Relaxed structures from a DFT study of the aqueous equilibrium [Zn(C3H4N2)(H2O)5]²⁺ + C3H4N2 ⇌ [Zn(C3H4N2)2(H2O)4]²⁺ + H2O; ligand, in any protonation state: pyrazole

They can include metastable forms and fragments. Learned potentials proposed many of the starting structures.

A dissolved species (6 C, 16 H, 4 N, 4 O and 1 Zn atoms, charge +2, singlet), relaxed in B3LYP-D4 in a continuum of water:
31
pbc="F F F"
Zn -0.818 0.303 0.303
C 0.512 -3.599 -0.519
C 0.927 -3.604 0.809
C 0.515 -2.359 1.319
N -0.107 -1.652 0.368
N -0.098 -2.417 -0.736
H 0.603 -4.338 -1.312
H 1.454 -4.397 1.333
H 0.639 -1.941 2.316
C 2.331 2.796 -1
C 3.073 1.619 -0.986
C 2.168 0.629 -0.561
N 0.965 1.169 -0.333
N 1.083 2.479 -0.604
H 2.596 3.82 -1.258
H 4.121 1.496 -1.248
H 2.326 -0.437 -0.407
O -1.463 -0.064 -1.769
O -0.419 0.714 2.381
O -1.711 2.306 0.145
O -2.784 -0.344 0.94
H 0.104 1.515 2.544
H -2.421 -0.054 -1.923
H -2.421 2.392 -0.512
H -3.524 0.21 0.643
H -3.015 -1.249 0.673
H 0.267 3.081 -0.494
H -1.207 0.801 2.941
H -0.526 -2.059 -1.59
H -1.086 0.534 -2.435
H -2.082 2.65 0.973

A dissolved species (6 C, 14 H, 4 N, 3 O and 1 Zn atoms, charge +2, singlet), relaxed in B3LYP-D4 in a continuum of water:
28
pbc="F F F"
Zn -0.467 0.422 -0.13
C 1.244 -1.083 -3.62
C 2.368 -0.403 -3.163
C 1.968 0.183 -1.952
N 0.688 -0.12 -1.691
N 0.268 -0.888 -2.713
H 1.068 -1.682 -4.511
H 3.342 -0.343 -3.641
H 2.533 0.803 -1.259
C -0.498 -1.091 3.734
C 0.493 -0.14 3.961
C 0.665 0.505 2.726
N -0.165 -0.021 1.813
N -0.859 -0.985 2.443
H -0.964 -1.825 4.388
H 1.017 0.058 4.893
H 1.338 1.314 2.451
O -2.192 1.444 -0.645
O 0.542 2.319 0.037
O -1.746 -1.373 -0.262
H 0.534 2.859 -0.77
H -2.572 -1.307 -0.768
H -3.038 1.057 -0.361
H -1.553 -1.521 1.92
H -0.685 -1.248 -2.731
H -2.217 2.374 -0.365
H -1.341 -2.214 -0.529
H 0.228 2.905 0.745

A dissolved species (6 C, 12 H, 4 N, 2 O and 1 Zn atoms, charge +2, singlet), relaxed in B3LYP-D4 in a continuum of water:
25
pbc="F F F"
Zn -0.07 0.779 0.332
C 3.899 -0.355 0.001
C 3.341 -1.441 -0.666
C 1.958 -1.211 -0.641
N 1.695 -0.06 -0.002
N 2.885 0.444 0.379
H 4.93 -0.095 0.231
H 3.866 -2.284 -1.108
H 1.142 -1.806 -1.047
C -3.637 -1.289 0.027
C -3.295 -1.337 -1.321
C -2.069 -0.66 -1.408
N -1.694 -0.231 -0.193
N -2.657 -0.622 0.663
H -4.495 -1.676 0.573
H -3.857 -1.799 -2.128
H -1.441 -0.462 -2.274
O -0.27 1.187 2.315
O -0.119 2.563 -0.644
H -0.696 2.029 2.551
H -0.931 3.09 -0.551
H 2.937 1.324 0.891
H -2.587 -0.405 1.656
H 0.542 1.14 2.848
H 0.619 3.176 -0.482

A dissolved species (6 C, 16 H, 4 N, 4 O and 1 Zn atoms, charge +2, singlet), relaxed in B3LYP-D4 in a continuum of water:
31
pbc="F F F"
Zn -0.003 -0.002 0.002
C -0.474 3.443 2.358
C -0.812 2.548 3.369
C -0.716 1.278 2.772
N -0.347 1.395 1.491
N -0.205 2.711 1.259
H -0.406 4.529 2.341
H -1.088 2.783 4.393
H -0.894 0.295 3.201
C 0.455 -3.44 -2.366
C 0.806 -2.545 -3.371
C 0.719 -1.276 -2.769
N 0.343 -1.396 -1.49
N 0.187 -2.711 -1.266
H 0.377 -4.525 -2.354
H 1.086 -2.778 -4.395
H 0.908 -0.293 -3.194
O 2.108 -0.073 0.571
O 0.465 1.695 -1.321
O -2.114 0.076 -0.567
O -0.455 -1.698 1.328
H 0.079 3.02 0.329
H -0.098 -3.022 -0.336
H 2.567 -0.907 0.381
H 2.295 0.117 1.504
H 1.377 1.707 -1.653
H -0.097 1.766 -2.11
H -2.559 0.923 -0.405
H -2.301 -0.14 -1.495
H 0.145 -1.783 2.086
H -1.349 -1.697 1.706

A dissolved species with 12 outer waters (6 C, 40 H, 4 N, 16 O and 1 Zn atoms, charge +2, singlet), relaxed in B3LYP-D4 in a continuum of water:
67
pbc="F F F"
Zn 0.448 -0.026 -0.098
C 1.67 -4.06 -0.914
C 2.385 -3.895 0.268
C 2.107 -2.576 0.67
N 1.284 -1.984 -0.205
N 1.036 -2.897 -1.16
H 1.567 -4.907 -1.589
H 3.017 -4.625 0.767
H 2.458 -2.03 1.541
C 3.753 2.551 -1.034
C 4.357 1.333 -1.329
C 3.384 0.368 -1.009
N 2.27 0.958 -0.557
N 2.514 2.279 -0.579
H 4.109 3.576 -1.11
H 5.36 1.166 -1.713
H 3.435 -0.715 -1.089
O -0.126 0.112 -2.206
O 0.903 0.033 1.988
O -0.754 1.807 0.181
O -1.439 -0.995 0.327
H 1.346 0.846 2.342
H -0.45 -0.738 -2.599
H -1.432 1.878 -0.529
H -2.271 -0.743 -0.142
H -1.431 -1.984 0.353
H 1.81 2.965 -0.27
H 0.114 -0.133 2.547
H 0.376 -2.696 -1.93
H 0.602 0.431 -2.797
H -1.245 1.856 1.039
O -3.749 -0.394 -1.018
H -4.49 -0.098 -0.469
H -3.412 0.41 -1.484
O -3.163 -3.056 -1.719
H -2.742 -3.374 -0.892
H -3.491 -2.159 -1.495
O -1.698 -3.68 0.637
H -0.906 -4.239 0.61
H -1.957 -3.614 1.591
O -1.639 -0.53 3.006
H -1.884 0.414 3.107
H -1.684 -0.677 2.03
O -2.381 -3.215 3.251
H -3.32 -3.352 3.448
H -2.242 -2.245 3.326
O -0.955 -2.306 -3.075
H -0.98 -2.57 -4.006
H -1.803 -2.622 -2.657
O 0.526 4.177 0.324
H -0.064 3.392 0.192
H 0.212 4.857 -0.29
O -2.327 1.663 -2.067
H -1.527 1.151 -2.348
H -2.477 2.346 -2.737
O 1.81 0.989 -3.914
H 2.684 1.056 -3.495
H 1.626 1.884 -4.239
O 0.102 4.03 3.012
H 0.083 4.839 3.545
H 0.235 4.314 2.074
O -1.936 2.22 2.639
H -1.285 2.915 2.902
H -2.796 2.666 2.61
O 2.169 2.201 2.999
H 1.49 2.912 3.077
H 2.816 2.541 2.362
